Relaxed point defects in NiSi (Pnma)

Each is one defect in a periodic cell, named by the atoms that it adds and removes. Nearby atoms may have rearranged, and its site needn't be the most stable one. Unless it was free, the lattice is the bulk crystal's, which may come from another functional.

One interstitial F atom (FNi32Si32), relaxed in r2SCAN with the lattice free:
65
Lattice="5.1234 6.7764 5.6191 5.1358 6.7244 -5.5707 -5.1415 6.7389 -5.5594" pbc="T T T"
Si 0.906 10.953 -7.861
Si 0.918 14.252 -7.856
Ni -2.628 9.269 -7.34
Ni 2.524 9.252 -7.283
Ni 2.523 12.631 -7.268
Ni 2.637 15.914 -7.235
Ni -0.044 9.268 -6.604
Ni -0.057 12.647 -6.585
Si -1.626 10.935 -6.069
Si -1.706 7.647 -5.992
Si 3.512 7.636 -5.954
Si 3.442 10.939 -6.021
Si 3.516 14.271 -5.956
Si 3.485 17.731 -6.012
Si 1.628 9.266 -5.07
Si 1.632 12.671 -5.054
Ni 5.179 7.581 -4.481
Ni 5.129 10.94 -4.53
Ni 0.039 10.967 -4.482
Ni 0.022 7.621 -4.434
Ni 5.182 14.319 -4.449
Ni 5.141 17.716 -4.445
Ni -2.542 7.608 -3.812
Ni 2.583 7.574 -3.769
Ni 2.576 10.971 -3.801
Ni 2.564 14.384 -3.8
Si 4.062 9.247 -3.252
Si -0.93 5.911 -3.217
Si 4.191 5.875 -3.245
Si -0.844 9.286 -3.176
Si 4.098 12.707 -3.245
Si 4.205 16.029 -3.208
Si 6.127 10.199 -2.653
Si 0.906 4.213 -2.331
Si 0.909 10.982 -2.253
Si 0.877 14.345 -2.278
Si 0.904 7.565 -2.233
Si 6.019 14.361 -2.234
F 6.079 11.592 -1.796
Ni 2.514 5.875 -1.71
Ni 2.478 9.276 -1.653
Ni 2.481 12.664 -1.659
Ni 7.784 12.875 -1.596
Ni -0.064 2.537 -1.069
Ni -0.045 5.865 -1.004
Ni 5.014 9.09 -0.995
Ni -0.029 9.286 -0.98
Ni -0.02 12.663 -0.988
Ni 4.866 12.871 -0.853
Si 3.406 7.543 -0.398
Si 3.46 10.958 -0.393
Si 1.636 2.509 0.378
Si 1.65 5.867 0.525
Si 6.727 9.307 0.477
Si 1.634 9.307 0.555
Si 1.626 12.674 0.554
Si 6.746 12.733 0.553
Ni 5.138 7.573 1.1
Ni 5.144 11.011 1.115
Ni 2.691 4.097 1.641
Ni 2.576 7.59 1.79
Ni 2.584 10.992 1.816
Ni 7.707 10.974 1.758
Si 4.19 9.289 2.348
Si 4.179 5.889 2.351
